Relaxed point defects in Na2PdS2 (Cmc21)

Each is one defect in a periodic cell, named by the atoms that it adds and removes. Nearby atoms may have rearranged, and its site needn't be the most stable one. Unless it was free, the lattice is the bulk crystal's, which may come from another functional.

Na in place of one S atom (Na21Pd10S19, charge +2, atomic moments summing to 0.7 μB), relaxed in r2SCAN:
50
Lattice="-8.8805 -5.1631 0 8.8805 -5.1631 0 0 0 10.8668" pbc="T T T"
Na 0.009 -9.644 0.019
Na -5.259 -4.486 0.05
Na 5.26 -4.49 0.05
Na -3.527 -6.925 2.237
Na -0.002 -6.861 2.176
Na 3.529 -6.926 2.239
Na -1.779 -1.788 2.227
Na 1.781 -1.785 2.23
S 0 -9.82 2.848
S -5.388 -4.635 2.817
S -1.817 -4.632 2.774
S 1.822 -4.636 2.783
S 5.385 -4.636 2.818
Pd -1.673 -8.884 4.038
Pd 1.672 -8.878 4.035
Pd -3.626 -3.722 4.048
Pd 0.002 -3.799 4.06
Pd 3.63 -3.718 4.05
Na -2.07 -5.727 5.34
S -1.792 -2.912 5.341
S 1.796 -2.909 5.345
S -3.438 -8.089 5.423
S 3.444 -8.084 5.419
Na -5.395 -5.88 5.39
Na 5.395 -5.887 5.39
Na 2.076 -5.723 5.351
Na 0 -0.811 5.378
Na 0.004 -7.699 6.493
Na -3.489 -3.437 7.645
Na 3.497 -3.435 7.648
Na 0.006 -3.411 7.658
Na -2.121 -8.72 8.148
Na 2.135 -8.714 8.146
S -1.726 -5.83 8.116
S 1.736 -5.824 8.123
S 0.006 -0.355 8.128
S 5.255 -5.756 8.158
S -5.243 -5.749 8.158
Pd -1.778 -1.351 9.415
Pd 1.789 -1.348 9.414
Pd 0.002 -6.651 9.484
Pd -3.534 -6.597 9.479
Pd 3.542 -6.593 9.483
S 0.005 -2.212 10.706
S -1.783 -7.472 10.819
S 1.786 -7.465 10.821
Na -1.751 -4.466 10.799
Na 1.753 -4.465 10.8
S -3.519 -2.247 10.751
S 3.525 -2.244 10.751

Na in place of one Pd atom (Na21Pd9S20, charge -1), relaxed in r2SCAN:
50
Lattice="-8.8805 -5.1631 0 8.8805 -5.1631 0 0 0 10.8668" pbc="T T T"
Na 0.009 -9.566 0.043
S -1.929 -7.469 0.048
S 1.933 -7.466 0.05
Na -5.318 -4.472 0.057
Na 5.327 -4.474 0.058
Na 0.002 -6.969 2.209
Na -3.561 -7.02 2.277
Na 3.564 -7.02 2.276
Na -1.757 -1.812 2.284
Na 1.76 -1.813 2.28
S 0.001 -9.848 2.832
S -1.778 -4.706 2.799
S 1.779 -4.707 2.801
S -5.325 -4.762 2.872
S 5.324 -4.76 2.872
Pd 0.001 -3.761 4.038
Pd -1.778 -8.949 4.097
Pd 1.781 -8.949 4.098
Pd -3.541 -3.785 4.072
Pd 3.543 -3.785 4.075
S -1.756 -2.826 5.307
S 1.76 -2.832 5.311
S -3.566 -8.053 5.363
S 3.571 -8.053 5.362
S 0.002 -8.024 5.382
Na -1.797 -5.842 5.423
Na 1.798 -5.842 5.427
Na -5.3 -5.854 5.493
Na 5.301 -5.852 5.494
Na 0.004 -0.663 5.497
Na -1.931 -8.507 7.709
Na 1.938 -8.51 7.705
Na 0.005 -3.411 7.723
Na -3.571 -3.327 7.7
Na 3.576 -3.323 7.701
S -2.026 -5.516 8.105
S 2.037 -5.515 8.108
S -5.398 -5.638 8.267
S 5.406 -5.638 8.268
S 0.007 -0.393 8.286
Na 0.002 -6.609 9.333
Pd -3.614 -6.539 9.517
Pd 3.621 -6.538 9.521
Pd -1.735 -1.388 9.55
Pd 1.746 -1.39 9.549
Na -1.872 -4.511 10.833
Na 1.883 -4.511 10.835
S 0.004 -2.372 10.836
S -3.508 -2.282 10.837
S 3.517 -2.283 10.835

Pd in place of one S atom (Na20Pd11S19, charge +2), relaxed in r2SCAN:
50
Lattice="-8.8805 -5.1631 0 8.8805 -5.1631 0 0 0 10.8668" pbc="T T T"
S -3.531 -2.162 0.012
S 3.537 -2.16 0.022
Na -1.829 -4.375 0.103
Na 1.835 -4.385 0.105
S 0 -1.509 0.553
Pd 0.005 -10.209 2.326
Na -3.447 -7.004 2.325
Na 3.462 -7.001 2.308
Na 0.01 -6.867 2.272
Na -2.055 -1.951 2.488
Na 2.061 -1.949 2.489
S -5.152 -4.791 2.704
S 5.16 -4.798 2.711
S -1.749 -4.719 2.889
S 1.759 -4.712 2.887
Pd -1.854 -9.193 3.802
Pd 1.867 -9.187 3.797
Pd -3.543 -3.866 4.135
Pd 3.553 -3.86 4.136
Pd 0.005 -3.781 4.139
S 0.007 -8.265 4.828
S -3.429 -8.209 5.294
S 3.442 -8.212 5.295
Na -5.267 -5.958 5.448
Na -1.718 -5.962 5.43
Na 1.736 -5.956 5.433
Na 5.276 -5.961 5.444
S -1.792 -2.89 5.406
S 1.803 -2.892 5.413
Na 0.013 -0.731 5.502
Na 0.006 -3.36 7.641
Na -1.838 -8.545 7.676
Na 1.846 -8.537 7.683
Na -3.525 -3.426 7.722
Na 3.531 -3.428 7.711
S -5.406 -5.759 8.24
S 5.415 -5.755 8.234
S -1.798 -5.631 8.231
S 1.804 -5.626 8.231
S 0.009 -0.413 8.31
Pd -3.584 -6.501 9.533
Pd 3.589 -6.499 9.527
Pd 0.002 -6.419 9.544
Pd -1.729 -1.202 9.706
Pd 1.738 -1.204 9.712
Na -0.003 -9.213 10.533
S -1.788 -7.255 10.865
S 1.794 -7.269 10.852
Na -5.345 -4.342 10.859
Na 5.35 -4.342 10.859

Pd in place of one S atom (Na20Pd11S19, charge +1, atomic moments summing to 0.8 μB), loosely relaxed in r2SCAN:
50
Lattice="-8.8805 -5.1631 0 8.8805 -5.1631 0 0 0 10.8668" pbc="T T T"
Na -5.349 -4.39 0.012
Na 5.356 -4.389 0.013
Na -1.803 -4.381 0.077
Na 1.816 -4.384 0.07
S 0.001 -1.557 0.512
Pd 0.003 -10.217 2.327
Na -3.48 -6.997 2.318
Na 3.487 -6.997 2.317
Na 0.007 -6.937 2.329
Na -2.043 -1.942 2.471
Na 2.049 -1.941 2.469
S -5.235 -4.787 2.741
S 5.24 -4.792 2.744
S -1.766 -4.73 2.86
S 1.773 -4.726 2.857
Pd -1.791 -9.11 3.895
Pd 1.799 -9.107 3.894
Pd -3.569 -3.853 4.113
Pd 3.577 -3.853 4.112
Pd 0.004 -3.8 4.111
S 0.004 -8.224 5.05
S -3.475 -8.148 5.332
S 3.485 -8.147 5.333
Na -5.3 -5.93 5.436
Na -1.74 -5.936 5.435
Na 1.74 -5.936 5.435
Na 5.302 -5.931 5.436
S -1.788 -2.905 5.383
S 1.797 -2.911 5.389
Na 0.008 -0.737 5.453
Na -1.806 -8.539 7.65
Na 0.009 -3.348 7.619
Na 1.83 -8.538 7.658
Na -3.542 -3.415 7.723
Na 3.557 -3.417 7.719
S -5.402 -5.753 8.231
S 5.414 -5.747 8.228
S -1.786 -5.603 8.236
S 1.799 -5.605 8.232
S 0.007 -0.426 8.297
Pd -3.575 -6.512 9.514
Pd 3.586 -6.511 9.512
Pd 0.005 -6.426 9.537
Pd -1.732 -1.229 9.683
Pd 1.739 -1.234 9.685
Na 0.004 -9.24 10.537
S -1.786 -7.281 10.845
S 1.797 -7.285 10.839
S -3.54 -2.221 10.849
S 3.548 -2.219 10.852

Pd in place of one Na atom (Na19Pd11S20, charge +1), relaxed in r2SCAN:
50
Lattice="-8.8805 -5.1631 0 8.8805 -5.1631 0 0 0 10.8668" pbc="T T T"
S 1.536 -7.588 0
Na 1.78 -4.488 0.002
Na -1.844 -4.467 0.054
Pd 0.286 -9.798 0.235
S -0.039 -1.87 0.185
Na -3.53 -6.934 2.229
Na 3.544 -6.948 2.239
Na -0.033 -6.901 2.275
Na 1.901 -1.774 2.325
Na -1.841 -1.758 2.395
S 0.123 -9.81 2.639
S -5.226 -4.652 2.779
S 5.316 -4.678 2.755
S -1.733 -4.643 2.833
S 1.804 -4.649 2.801
Pd -1.728 -8.938 3.924
Pd 1.843 -8.915 3.98
Pd 3.591 -3.772 4.074
Pd -3.5 -3.749 4.099
Pd 0.043 -3.742 4.088
S -3.446 -8.133 5.334
S 0.03 -8.095 5.273
S 3.567 -8.074 5.371
Na -5.245 -5.892 5.387
Na -1.734 -5.865 5.441
Na 1.798 -5.871 5.433
S 1.814 -2.865 5.389
S -1.714 -2.821 5.39
Na 0.073 -0.65 5.395
Na 5.323 -5.868 5.451
Na 1.812 -8.507 7.636
Na 0.009 -3.463 7.643
Na -3.576 -3.415 7.735
Na -1.848 -8.435 7.758
Na 3.518 -3.436 7.756
S -5.41 -5.741 8.163
S 1.748 -5.694 8.277
S 5.232 -5.734 8.305
S -1.821 -5.567 8.255
S -0.01 -0.049 8.756
Pd 3.466 -6.71 9.54
Pd -3.611 -6.543 9.481
Pd -0.076 -6.522 9.536
Pd 1.74 -1.403 9.538
Pd -1.822 -1.297 9.627
S 3.525 -2.369 10.735
S -1.855 -7.37 10.807
S -3.592 -2.37 10.793
Na -5.409 -4.526 10.854
Na 5.399 -4.444 10.863

One interstitial Na atom (Na41Pd20S40, charge +1), relaxed in r2SCAN:
101
Lattice="5.3283 -5.1631 10.8668 5.3283 -5.1631 -10.8668 12.4327 5.1631 0" pbc="T T T"
Na 12.429 -1.805 -8.569
Na 15.96 -1.762 -8.561
S 5.324 -4.674 -8.077
S 8.883 -4.705 -8.073
Pd 7.103 -3.779 -6.813
Pd 10.658 -3.793 -6.792
Pd 14.206 -3.773 -6.779
Pd 15.985 1.397 -6.813
S 5.329 -2.873 -5.533
S 8.873 -2.893 -5.514
S 12.423 -2.896 -5.497
S 15.996 -2.872 -5.509
Na 14.209 -0.715 -5.475
Na 17.773 -0.694 -5.481
Na 8.898 -5.86 -5.432
Na 12.431 -5.859 -5.407
Na 10.647 -0.736 -5.426
Na 7.13 -3.348 -3.271
Na 12.403 1.82 -3.26
Na 3.555 -3.395 -3.198
Na 10.651 -3.369 -3.155
Na 14.207 -3.38 -3.182
Na 17.764 -3.373 -3.183
Na 8.889 -8.523 -3.143
S 10.67 -0.462 -2.65
S 14.194 -0.474 -2.707
S 17.798 -0.473 -2.708
S 8.884 -5.622 -2.632
S 12.424 -5.605 -2.617
S 15.969 -5.599 -2.62
S 3.554 -0.539 -2.612
S 7.083 -0.462 -2.598
Pd 7.119 -6.545 -1.389
Pd 10.657 -6.521 -1.356
Pd 14.198 -6.515 -1.356
Pd 12.437 -1.381 -1.398
Pd 8.899 -1.333 -1.358
Pd 15.995 -1.332 -1.436
Pd 1.766 -1.408 -1.336
Pd 5.339 -1.408 -1.33
Na 5.768 -4.344 -0.269
Na 13.775 0.818 -0.271
S 8.874 -7.402 -0.067
S 12.428 -7.414 -0.069
S 15.973 -7.414 -0.077
S 3.553 -2.388 -0.068
S 10.682 -2.222 -0.07
S 14.254 -2.164 -0.062
S 17.733 -2.163 -0.058
S 8.863 2.94 -0.075
Na 10.648 -9.577 0.014
Na 8.981 -4.418 0.014
Na 12.473 -4.418 0.009
Na 15.997 -4.428 0.04
Na 19.526 -4.407 0.009
S 7.171 -2.158 -0.005
Na 3.535 0.705 0.002
Na 7.089 0.752 0.033
Na 10.568 0.753 0.014
S 12.37 3.003 -0.016
Na 15.989 0.189 0.966
Na 14.194 -6.97 2.29
Na 10.668 -6.938 2.291
Na 5.347 -1.781 2.318
Na 8.897 -1.766 2.346
Na 12.393 -1.785 2.308
Na 19.582 -1.793 2.309
Na 14.197 3.382 2.301
Na 15.979 -2.02 2.604
S 15.974 -4.766 2.84
S 5.372 -4.73 2.822
S 8.889 -4.671 2.809
S 12.428 -4.675 2.809
S 19.528 -4.682 2.794
S 14.179 0.435 2.823
S 7.112 0.475 2.823
S 10.654 0.49 2.814
Pd 7.12 -3.777 4.089
Pd 10.658 -3.773 4.086
Pd 14.197 -3.818 4.104
Pd 17.761 -3.813 4.088
Pd 12.427 1.395 4.081
Pd 15.993 1.358 4.073
S 19.532 -2.871 5.336
S 14.231 2.279 5.345
Na 8.89 -5.861 5.448
S 5.321 -2.901 5.365
S 8.876 -2.895 5.385
S 12.433 -2.888 5.377
S 15.979 -2.897 5.379
Na 12.428 -5.861 5.451
Na 10.653 -0.693 5.459
Na 14.196 -0.696 5.479
Na 17.778 -0.691 5.483
Na 10.639 -3.36 7.745
Na 14.192 -3.345 7.743
Na 7.11 -3.353 7.752
S 14.19 -0.43 8.238
S 17.784 -0.453 8.269
Pd 12.415 -1.343 9.508
Pd 15.964 -1.323 9.512

One Na vacancy (Na39Pd20S40, charge -1), relaxed in r2SCAN:
99
Lattice="5.3283 -5.1631 10.8668 5.3283 -5.1631 -10.8668 12.4327 5.1631 0" pbc="T T T"
Na 12.396 -1.779 -8.573
Na 15.978 -1.805 -8.546
S 8.874 -4.699 -8.067
S 5.326 -4.808 -7.974
Pd 7.09 -3.824 -6.765
Pd 10.646 -3.778 -6.804
Pd 14.204 -3.79 -6.794
Pd 15.998 1.338 -6.759
S 8.88 -2.88 -5.511
S 12.428 -2.881 -5.512
S 15.975 -2.919 -5.485
Na 8.853 -5.864 -5.426
Na 12.413 -5.859 -5.43
S 5.331 -2.985 -5.429
Na 10.642 -0.689 -5.432
Na 14.22 -0.7 -5.422
Na 17.752 -0.747 -5.395
Na 10.643 -3.373 -3.153
Na 8.882 -8.531 -3.103
Na 3.544 -3.382 -3.149
Na 7.092 -3.39 -3.145
Na 14.2 -3.373 -3.134
Na 17.761 -3.371 -3.122
Na 12.44 1.808 -3.139
S 12.438 -5.61 -2.65
S 8.863 -5.616 -2.641
S 16.028 -5.608 -2.634
S 3.551 -0.493 -2.64
S 7.101 -0.485 -2.643
S 10.657 -0.47 -2.623
S 14.198 -0.478 -2.614
S 17.72 -0.468 -2.62
Pd 7.09 -6.555 -1.391
Pd 10.654 -6.54 -1.396
Pd 14.222 -6.543 -1.41
Pd 5.329 -1.396 -1.367
Pd 8.877 -1.392 -1.366
Pd 12.424 -1.392 -1.352
Pd 1.78 -1.385 -1.345
Pd 15.972 -1.395 -1.345
S 12.455 -7.434 -0.15
S 8.868 -7.437 -0.133
S 15.979 -7.444 -0.09
S 3.561 -2.29 -0.069
S 7.107 -2.291 -0.081
S 10.648 -2.283 -0.069
S 14.193 -2.296 -0.058
S 17.764 -2.284 -0.069
S 8.886 2.866 -0.059
Na 5.34 -4.479 0.013
Na 15.978 -4.472 0.021
Na 19.545 -4.467 0.019
Na 3.544 0.696 0.002
Na 7.093 0.69 0.001
Na 10.661 0.693 0.012
Na 14.214 0.69 0.016
S 12.446 2.884 -0.049
Na 10.663 -9.557 0.141
Na 8.916 -4.513 0.052
Na 12.395 -4.521 0.057
Na 7.308 -6.961 2.288
Na 14.007 -6.963 2.28
Na 5.332 -1.795 2.295
Na 8.88 -1.789 2.282
Na 12.445 -1.795 2.293
Na 16.028 -1.795 2.312
Na 14.207 3.355 2.317
S 5.348 -4.68 2.817
S 15.972 -4.679 2.82
S 19.54 -4.697 2.808
S 8.871 -4.62 2.837
S 12.451 -4.624 2.844
S 7.101 0.475 2.795
S 10.656 0.461 2.807
S 14.213 0.461 2.812
Pd 17.77 -3.782 4.082
Pd 7.105 -3.738 4.1
Pd 10.66 -3.748 4.101
Pd 14.216 -3.739 4.107
Pd 12.432 1.358 4.089
Pd 15.992 1.369 4.089
Na 8.942 -5.912 5.364
Na 12.374 -5.91 5.372
S 5.298 -2.885 5.406
S 8.876 -2.865 5.399
S 12.439 -2.872 5.405
S 16.022 -2.878 5.406
S 19.544 -2.889 5.372
S 14.205 2.234 5.39
Na 10.66 -0.702 5.453
Na 14.226 -0.715 5.453
Na 17.796 -0.697 5.459
Na 7.106 -3.37 7.736
Na 10.653 -3.374 7.719
Na 14.211 -3.377 7.723
S 14.228 -0.483 8.257
S 17.766 -0.458 8.278
Pd 12.444 -1.391 9.511
Pd 15.997 -1.385 9.535
